Relaxed structures from a DFT study of Si substituting for Al at the coincidence interface of Al-terminated θ-CuAl2(001) with O-terminated α-quartz SiO2(0001)

They can include metastable forms and reference structures, such as a clean host or a free molecule. Learned potentials proposed many of the starting structures, and made any amorphous part.

A slab (Al59Cu30O60Si26, net moment 1.7 μB), relaxed in r2SCAN with the first 33 atoms held:
175
Lattice="6.0007 6.0007 0 -12.0015 6.0007 0 0 0 34.44" pbc="T T F"
Si 0.973 8.276 14.96
Si -8.948 5.575 15.169
Si -3.844 6.82 15.224
Si -0.735 3.488 15.343
Si -7.188 10.127 15.366
O -0.461 8.734 15.455
O -10.153 6.341 15.935
O -2.442 6.659 16.078
O 3.544 3.689 16.25
O -8.274 4.513 16.232
O -5.091 6.608 16.162
O 2.003 7.923 16.155
O 0.512 3.317 16.334
O -2.027 3.926 16.295
Al -1.923 8.589 16.326
O -5.868 10.186 16.315
Al -11.251 5.637 17.222
Cu -9.641 8.009 17.177
Al -3.192 2.905 17.411
Al -2.028 5.475 17.397
Cu 2.129 6.307 17.576
Al 0.736 4.32 17.81
Al -5.433 6.169 17.845
Al 3.356 4.197 17.956
Al -7.807 4.883 18.028
Cu -5.854 8.768 18.124
Cu 0.384 1.928 18.578
Cu -5.693 3.621 18.627
Al 4.371 6.695 18.581
Al -0.073 6.829 18.58
Al -7.758 7.617 18.769
Cu -3.624 4.786 19.001
Al -4.044 9.908 18.999
O -8.609 7.8 6.536
O -3.503 9.717 6.499
O -0.247 0.696 6.577
O -3.261 3.976 6.571
O 1.527 5.705 6.67
O -10.896 6.523 7.418
O -6.267 7.83 7.606
O -2.167 4.124 7.749
O 2.66 5.832 7.811
Si -4.076 9.255 7.903
Si -7.908 7.767 7.986
Si -3.749 4.032 8.112
O -5.754 9.102 8.077
Si -0.338 0.581 8.187
Si 1.133 5.422 8.213
O -3.46 7.806 8.328
O -4.453 5.332 8.737
O -4.348 2.749 8.839
O 0.852 3.965 8.79
O -8.236 6.418 8.813
O 5.193 5.303 8.981
O -8.242 8.997 8.994
O -0.688 1.845 9.106
O 0.286 6.515 9.057
O -3.823 10.296 9.145
Si -3.896 6.705 9.399
Si -0.031 3.114 9.838
Si -7.516 10.152 9.836
Si -8.953 5.437 9.857
Si 0.895 7.781 9.875
O -2.596 6.331 10.29
O -1.213 4.04 10.406
O -5.057 7.266 10.376
O 3.325 4.898 10.691
O -0.261 8.587 10.653
O -7.797 4.746 10.751
O -9.932 6.255 10.874
O 1.952 7.186 10.938
O -6.458 9.521 10.893
O 0.881 2.594 11.073
Si -1.939 5.21 11.224
Si -5.688 8.239 11.475
Si -6.908 3.724 11.589
Si 2.693 5.966 11.695
Si -10.466 7.374 11.903
O -3.107 4.444 12.046
O -0.885 5.974 12.181
O -5.74 4.554 12.348
O -6.725 7.334 12.337
O -4.512 8.785 12.452
O 1.605 5.118 12.569
O 3.804 6.693 12.606
O -1.878 9.013 12.704
O -9.253 7.947 12.831
O 0.415 0.74 12.903
Si -4.314 4.619 13.086
Si 0.267 5.69 13.271
Si -3.318 9.238 13.384
Si -7.78 7.762 13.474
Si -1.006 0.797 13.672
O -4.026 6.045 13.836
O -9.487 4.76 13.883
O 0.761 7.034 13.977
O -7.144 9.104 14.12
O -4.252 3.468 14.193
O -0.4 4.701 14.352
O -1.113 2.177 14.515
O -7.861 6.65 14.662
O 4.766 5.63 14.764
O -3.393 8.397 14.839
Cu -1.888 8.474 18.869
Cu -9.752 6.345 19.187
Cu -1.035 4.268 19.513
Cu -4.093 7.399 19.546
Cu 2.035 7.693 19.584
Cu -7.031 10.349 19.703
Al -2.117 6.316 20.632
Al 0.95 5.425 20.754
Al -0.182 2.287 20.9
Al 2.87 3.492 20.931
Al -5.121 5.407 20.867
Al -6.027 8.332 20.859
Al -0.111 8.393 20.879
Al -3.111 3.505 21.03
Al 3.907 6.296 21.074
Al -7.962 6.364 21.064
Al -2.889 9.227 21.113
Al -4.912 11.167 21.14
Cu -10.08 7.368 21.91
Cu -1.021 4.385 22.001
Cu 1.919 7.394 22.031
Cu -7.001 4.368 22.101
Cu -4.051 7.324 22.098
Cu -7.022 10.315 22.129
Al -2 2.312 23.249
Al 1.006 3.376 23.195
Al -3.051 5.332 23.231
Al -0.075 6.386 23.207
Al -0.095 0.404 23.276
Al -4.99 3.429 23.281
Al -9.085 5.289 23.301
Al 2.879 5.274 23.317
Al -6.085 6.404 23.308
Al -8.038 8.293 23.253
Al -4.989 9.369 23.318
Al -1.957 8.269 23.38
Cu -1.026 4.343 24.415
Cu -10.059 7.342 24.443
Cu 1.966 7.35 24.438
Cu -7.03 4.344 24.532
Cu -4.037 7.334 24.514
Cu -7.048 10.324 24.515
Al -0.08 2.283 25.617
Al -3.077 3.397 25.612
Al 0.999 5.304 25.602
Al -8.019 6.384 25.63
Al -1.97 6.371 25.636
Al 2.874 3.386 25.666
Al -4.972 5.274 25.667
Al 4.008 6.374 25.66
Al -6.077 8.301 25.671
Al -0.069 8.28 25.662
Al -3.089 9.39 25.706
Al -5.002 11.301 25.658
Cu -1.05 4.325 26.866
Cu 1.972 7.353 26.893
Cu -7.039 4.327 26.989
Cu -4.045 7.344 26.979
Cu -10.03 7.364 26.964
Cu -7.085 10.299 26.992
Si -7.892 8.147 27.668
Al -0.115 0.394 27.912
Al -1.954 2.262 27.861
Al -4.918 3.42 27.886
Al 0.979 3.45 27.886
Al -3.091 5.247 27.885
Al -9.131 5.264 27.898
Al 2.814 5.289 27.887
Al -0.019 6.307 27.932
Al -6.132 6.417 27.863
Al -1.866 8.151 27.867
Al -4.943 9.456 27.901
